Relaxed structures: CsKTi2O12I2

Biaxial strain was applied to CsKTi2O12I2 in the (001) plane. Positive strain is tensile. Indices refer to the conventional cell of the ordered crystal (C2). The atoms and the rest of the lattice relaxed, so that the only stress is the imposed one.

CsKTi2O12I2 (C2), relaxed in HSE06 (VASP):
{"group": "C2", "cell": {"a": 13.888, "b": 8.948, "c": 5.163, "beta": 111.48}, "sites": [["Cs", "2b", 0, 0.4992, 0.5], ["I", "4c", 0.2469, 0.8336, 0.751], ["K", "2a", 0, 0.9972, 0], ["O", "4c", 0.1653, 0.9944, 0.7809], ["O", "4c", 0.1659, 0.8086, 0.3749], ["O", "4c", 0.166, 0.6994, 0.8582], ["O", "4c", 0.1695, 0.1978, 0.349], ["O", "4c", 0.1697, 0.3091, 0.8736], ["O", "4c", 0.1704, 0.4921, 0.2785], ["Ti", "4c", 0.2485, 0.1668, 0.7449]]}

CsKTi2O12I2 (C2), +0.8% biaxial strain in the (001) plane, relaxed in HSE06 (VASP):
{"group": "C2", "cell": {"a": 13.918, "b": 9.02, "c": 5.138, "beta": 111.18}, "sites": [["Cs", "2b", 0, 0.5006, 0.5], ["I", "4c", 0.2472, 0.1658, 0.7437], ["K", "2a", 0, 0.0029, 0], ["O", "4c", 0.166, 0.0061, 0.5526], ["O", "4c", 0.1662, 0.1915, 0.9614], ["O", "4c", 0.1664, 0.2995, 0.4776], ["O", "4c", 0.1698, 0.6916, 0.469], ["O", "4c", 0.1699, 0.8012, 0.992], ["O", "4c", 0.1706, 0.5082, 0.0644], ["Ti", "4c", 0.2488, 0.8342, 0.7518]]}

CsKTi2O12I2 (C2), +0.8% biaxial strain in the (001) plane, relaxed in PBEsol (Quantum ESPRESSO):
{"group": "C2", "cell": {"a": 13.765, "b": 9.062, "c": 5.161, "beta": 111.68}, "sites": [["Cs", "2b", 0, 0.4996, 0.5], ["I", "4c", 0.2469, 0.1658, 0.7421], ["K", "2a", 0, 0.0033, 0], ["O", "4c", 0.1631, 0.0035, 0.5477], ["O", "4c", 0.1632, 0.3002, 0.4685], ["O", "4c", 0.1633, 0.1925, 0.9604], ["O", "4c", 0.1668, 0.6925, 0.4701], ["O", "4c", 0.1672, 0.8032, 0.9879], ["O", "4c", 0.1678, 0.5064, 0.0614], ["Ti", "4c", 0.2482, 0.8343, 0.7526]]}

CsKTi2O12I2 (C2), +0.8% biaxial strain in the (001) plane, relaxed in r2SCAN (VASP):
{"group": "C2", "cell": {"a": 13.866, "b": 9.05, "c": 5.155, "beta": 111.48}, "sites": [["Cs", "2b", 0, 0.5002, 0.5], ["I", "4c", 0.2468, 0.1659, 0.7421], ["K", "2a", 0, 0.0031, 0], ["O", "4c", 0.1645, 0.0053, 0.5486], ["O", "4c", 0.1647, 0.1913, 0.9594], ["O", "4c", 0.1648, 0.2999, 0.4736], ["O", "4c", 0.1687, 0.6911, 0.4697], ["O", "4c", 0.1688, 0.8024, 0.9923], ["O", "4c", 0.1696, 0.5082, 0.0625], ["Ti", "4c", 0.2485, 0.8343, 0.7527]]}

CsKTi2O12I2 (C2), +1.6% biaxial strain in the (001) plane, relaxed in HSE06 (VASP):
{"group": "C2", "cell": {"a": 13.889, "b": 9.092, "c": 5.113, "beta": 110.27}, "sites": [["Cs", "2b", 0, 0.5005, 0.5], ["I", "4c", 0.2474, 0.1652, 0.7444], ["K", "2a", 0, 0.0033, 0], ["O", "4c", 0.1665, 0.1916, 0.9659], ["O", "4c", 0.1667, 0.0064, 0.5557], ["O", "4c", 0.1668, 0.2986, 0.4813], ["O", "4c", 0.1699, 0.6922, 0.4724], ["O", "4c", 0.1702, 0.8003, 0.9941], ["O", "4c", 0.1708, 0.5085, 0.0665], ["Ti", "4c", 0.249, 0.8353, 0.7516]]}

CsKTi2O12I2 (C2), +1.6% biaxial strain in the (001) plane, relaxed in PBEsol (Quantum ESPRESSO):
{"group": "C2", "cell": {"a": 13.731, "b": 9.134, "c": 5.135, "beta": 110.75}, "sites": [["Cs", "2b", 0, 0.4996, 0.5], ["I", "4c", 0.2471, 0.1652, 0.7429], ["K", "2a", 0, 0.0032, 0], ["O", "4c", 0.1634, 0.2992, 0.4725], ["O", "4c", 0.1636, 0.1925, 0.9651], ["O", "4c", 0.1639, 0.0039, 0.5508], ["O", "4c", 0.167, 0.6933, 0.4737], ["O", "4c", 0.1676, 0.8023, 0.9902], ["O", "4c", 0.1679, 0.5068, 0.0634], ["Ti", "4c", 0.2487, 0.8354, 0.7525]]}

CsKTi2O12I2 (C2), +1.6% biaxial strain in the (001) plane, relaxed in r2SCAN (VASP):
{"group": "C2", "cell": {"a": 13.837, "b": 9.122, "c": 5.129, "beta": 110.57}, "sites": [["Cs", "2b", 0, 0.5001, 0.5], ["I", "4c", 0.247, 0.1653, 0.743], ["K", "2a", 0, 0.003, 0], ["O", "4c", 0.165, 0.1913, 0.9643], ["O", "4c", 0.1652, 0.2991, 0.4778], ["O", "4c", 0.1652, 0.0058, 0.5516], ["O", "4c", 0.1689, 0.6917, 0.4732], ["O", "4c", 0.1692, 0.8015, 0.9945], ["O", "4c", 0.1697, 0.5085, 0.0644], ["Ti", "4c", 0.2489, 0.8353, 0.7524]]}

CsKTi2O12I2 (C2), +2.4% biaxial strain in the (001) plane, relaxed in HSE06 (VASP):
{"group": "C2", "cell": {"a": 13.858, "b": 9.164, "c": 5.089, "beta": 109.34}, "sites": [["Cs", "2b", 0, 0.5002, 0.5], ["I", "4c", 0.2475, 0.1647, 0.745], ["K", "2a", 0, 0.0035, 0], ["O", "4c", 0.1667, 0.1917, 0.9702], ["O", "4c", 0.1671, 0.2976, 0.4848], ["O", "4c", 0.1673, 0.0069, 0.5589], ["O", "4c", 0.1701, 0.6928, 0.4761], ["O", "4c", 0.1705, 0.7994, 0.9966], ["O", "4c", 0.1709, 0.5088, 0.0689], ["Ti", "4c", 0.2492, 0.8362, 0.7514]]}

CsKTi2O12I2 (C2), +2.4% biaxial strain in the (001) plane, relaxed in PBEsol (Quantum ESPRESSO):
{"group": "C2", "cell": {"a": 13.694, "b": 9.206, "c": 5.109, "beta": 109.79}, "sites": [["Cs", "2b", 0, 0.4995, 0.5], ["I", "4c", 0.2473, 0.1646, 0.7437], ["K", "2a", 0, 0.0031, 0], ["O", "4c", 0.1638, 0.2983, 0.4766], ["O", "4c", 0.1639, 0.1925, 0.97], ["O", "4c", 0.1646, 0.0043, 0.5542], ["O", "4c", 0.1671, 0.694, 0.4775], ["O", "4c", 0.1679, 0.5071, 0.0657], ["O", "4c", 0.168, 0.8014, 0.9926], ["Ti", "4c", 0.2491, 0.8364, 0.7523]]}

CsKTi2O12I2 (C2), +2.4% biaxial strain in the (001) plane, relaxed in r2SCAN (VASP):
{"group": "C2", "cell": {"a": 13.805, "b": 9.194, "c": 5.105, "beta": 109.64}, "sites": [["Cs", "2b", 0, 0.4998, 0.5], ["I", "4c", 0.2472, 0.1647, 0.7438], ["K", "2a", 0, 0.003, 0], ["O", "4c", 0.1653, 0.1914, 0.969], ["O", "4c", 0.1656, 0.2982, 0.4817], ["O", "4c", 0.1659, 0.0062, 0.5549], ["O", "4c", 0.1691, 0.6924, 0.4769], ["O", "4c", 0.1695, 0.8006, 0.9968], ["O", "4c", 0.1698, 0.5088, 0.0666], ["Ti", "4c", 0.2491, 0.8364, 0.7521]]}

CsKTi2O12I2 (C2), +2.4% biaxial strain in the (001) plane, other dimensions held, relaxed in HSE06 (VASP):
{"group": "C2", "cell": {"a": 14.119, "b": 9.164, "c": 5.181, "beta": 110.92}, "sites": [["Cs", "2b", 0, 0.5007, 0.5], ["I", "4c", 0.2475, 0.1654, 0.7449], ["K", "2a", 0, 0.005, 0], ["O", "4c", 0.1677, 0.1925, 0.9626], ["O", "4c", 0.1679, 0.0066, 0.5573], ["O", "4c", 0.168, 0.2976, 0.4797], ["O", "4c", 0.1709, 0.6932, 0.4683], ["O", "4c", 0.1712, 0.7989, 0.9908], ["O", "4c", 0.1718, 0.5083, 0.0677], ["Ti", "4c", 0.249, 0.8346, 0.7511]]}

CsKTi2O12I2 (C2), +2.4% biaxial strain in the (001) plane, other dimensions held, relaxed in PBEsol (Quantum ESPRESSO):
{"group": "C2", "cell": {"a": 13.962, "b": 9.206, "c": 5.206, "beta": 111.42}, "sites": [["Cs", "2b", 0, 0.4998, 0.5], ["I", "4c", 0.2474, 0.1654, 0.744], ["K", "2a", 0, 0.0049, 0], ["O", "4c", 0.1649, 0.2985, 0.4716], ["O", "4c", 0.165, 0.1935, 0.9623], ["O", "4c", 0.1651, 0.0042, 0.5529], ["O", "4c", 0.1679, 0.6943, 0.469], ["O", "4c", 0.1685, 0.8007, 0.986], ["O", "4c", 0.169, 0.5064, 0.0647], ["Ti", "4c", 0.2486, 0.8347, 0.7515]]}

CsKTi2O12I2 (C2), +2.4% biaxial strain in the (001) plane, other dimensions held, relaxed in r2SCAN (VASP):
{"group": "C2", "cell": {"a": 14.065, "b": 9.194, "c": 5.199, "beta": 111.22}, "sites": [["Cs", "2b", 0, 0.5003, 0.5], ["I", "4c", 0.2473, 0.1654, 0.7438], ["K", "2a", 0, 0.0046, 0], ["O", "4c", 0.1663, 0.1922, 0.9613], ["O", "4c", 0.1664, 0.0061, 0.5536], ["O", "4c", 0.1665, 0.2982, 0.4766], ["O", "4c", 0.1698, 0.6927, 0.4687], ["O", "4c", 0.1701, 0.8001, 0.9906], ["O", "4c", 0.1707, 0.5081, 0.0657], ["Ti", "4c", 0.2489, 0.8347, 0.7516]]}
